Relaxed structures: In0.0625Al0.9375As/Zn0.9375Mg0.0625Se on GaAs(110)

Each layer is strained to the substrate's lattice, and an alloy is one quasirandom cell.

A superlattice of the two layers (Al30As32In2Mg2Se32Zn30), relaxed in r2SCAN:
128
Lattice="7.9917 0 0 0 11.302 0 0 0 32.2223" pbc="T T T"
As 1.997 4.253 1.05
As 5.995 4.273 1.029
As 2.102 9.846 1.018
Al 3.994 0.039 1.088
In 7.987 0.012 1.097
Al 0.01 5.649 1.088
Al 3.986 5.643 1.08
As 5.879 9.864 1.061
As 7.986 7.137 3.043
As 3.989 1.489 3.063
Al 2.012 2.93 3.095
Al 5.971 2.933 3.074
As 3.995 7.109 3.051
Al 2.01 8.534 3.066
Al 5.975 8.547 3.085
As 7.988 1.575 3.156
Al 3.994 0.072 5.075
Al 7.987 0.073 5.079
As 2.003 4.337 5.093
As 5.98 4.332 5.083
Al 3.993 5.733 5.071
Al 7.987 5.737 5.069
As 1.995 9.953 5.077
As 5.991 9.953 5.098
As 7.989 1.565 7.002
As 3.992 1.482 7.089
Al 2.011 2.926 7.091
Al 5.974 2.926 7.086
As 3.992 7.111 7.083
As 7.988 7.134 7.089
Al 2.007 8.532 7.082
Al 5.977 8.531 7.094
Al 3.991 0.079 9.106
In 7.988 0.084 9.13
As 1.993 4.308 9.12
As 5.991 4.308 9.117
Al 3.992 5.723 9.11
Al 7.988 5.728 9.103
As 2.091 9.872 9.118
As 5.892 9.874 9.124
As 3.992 1.489 11.114
As 3.992 7.096 11.145
As 7.988 7.13 11.117
Al 2.01 8.524 11.15
As 7.988 1.577 11.249
Al 2.013 2.934 11.153
Al 5.971 2.934 11.153
Al 5.974 8.524 11.151
Al 3.992 0.088 13.128
Al 7.988 5.738 13.136
As 1.994 9.969 13.143
As 5.991 9.971 13.138
Al 7.988 0.089 13.174
As 2 4.328 13.17
As 5.985 4.328 13.172
Al 3.992 5.737 13.171
As 3.992 1.466 15.142
Al 1.993 2.848 15.115
Al 5.993 2.848 15.12
As 7.988 7.127 15.142
Al 1.992 8.512 15.112
Al 5.992 8.512 15.103
As 7.989 1.464 15.183
As 3.993 7.137 15.16
Zn 3.989 0.017 17.063
Zn 7.99 0.015 17.096
Se 1.996 4.208 17.147
Zn 3.993 5.682 17.073
Zn 7.988 5.681 17.065
Se 5.99 9.848 17.143
Se 5.989 4.203 17.157
Se 1.993 9.843 17.164
Se 3.99 1.338 19.142
Zn 1.999 2.745 19.131
Zn 5.992 8.392 19.129
Se 0.003 1.346 19.157
Zn 5.99 2.745 19.151
Se 3.995 6.979 19.165
Se 7.989 6.978 19.161
Zn 1.996 8.387 19.162
Se 2 4.133 21.14
Se 5.995 9.866 21.075
Zn 0.017 11.248 21.149
Zn 3.98 11.249 21.148
Se 5.994 4.156 21.153
Zn 0.016 5.554 21.151
Zn 3.982 5.554 21.151
Se 1.999 9.81 21.159
Mg 5.998 8.41 23.147
Se 0.005 1.337 23.165
Se 4 1.33 23.176
Zn 2.005 2.749 23.163
Zn 5.996 2.753 23.165
Se 0.053 6.928 23.174
Se 3.951 6.931 23.169
Zn 2.002 8.393 23.166
Se 2.006 4.141 25.182
Se 5.997 4.157 25.178
Zn 0.017 5.56 25.201
Zn 3.989 5.564 25.191
Se 2.004 9.806 25.176
Se 6.002 9.859 25.22
Zn 0.022 11.243 25.177
Zn 3.989 11.244 25.202
Se 3.999 1.342 27.21
Se 0.017 1.35 27.166
Zn 2.011 2.749 27.186
Zn 6.003 2.752 27.187
Se 0.009 6.982 27.207
Se 4.006 6.994 27.188
Zn 2.005 8.406 27.191
Zn 6.008 8.413 27.185
Se 6.003 9.862 29.145
Se 2.011 4.135 29.186
Se 5.994 4.16 29.185
Zn 0.023 5.537 29.196
Zn 3.988 5.541 29.159
Se 2.001 9.8 29.208
Zn 0.025 11.248 29.16
Zn 3.982 11.237 29.214
Se 0 1.447 31.097
Se 3.997 1.364 31.242
Se 0.071 6.939 31.23
Se 3.943 6.907 31.205
Mg 5.988 8.414 31.215
Zn 2.008 2.861 31.299
Zn 5.984 2.867 31.286
Zn 2.025 8.462 31.281
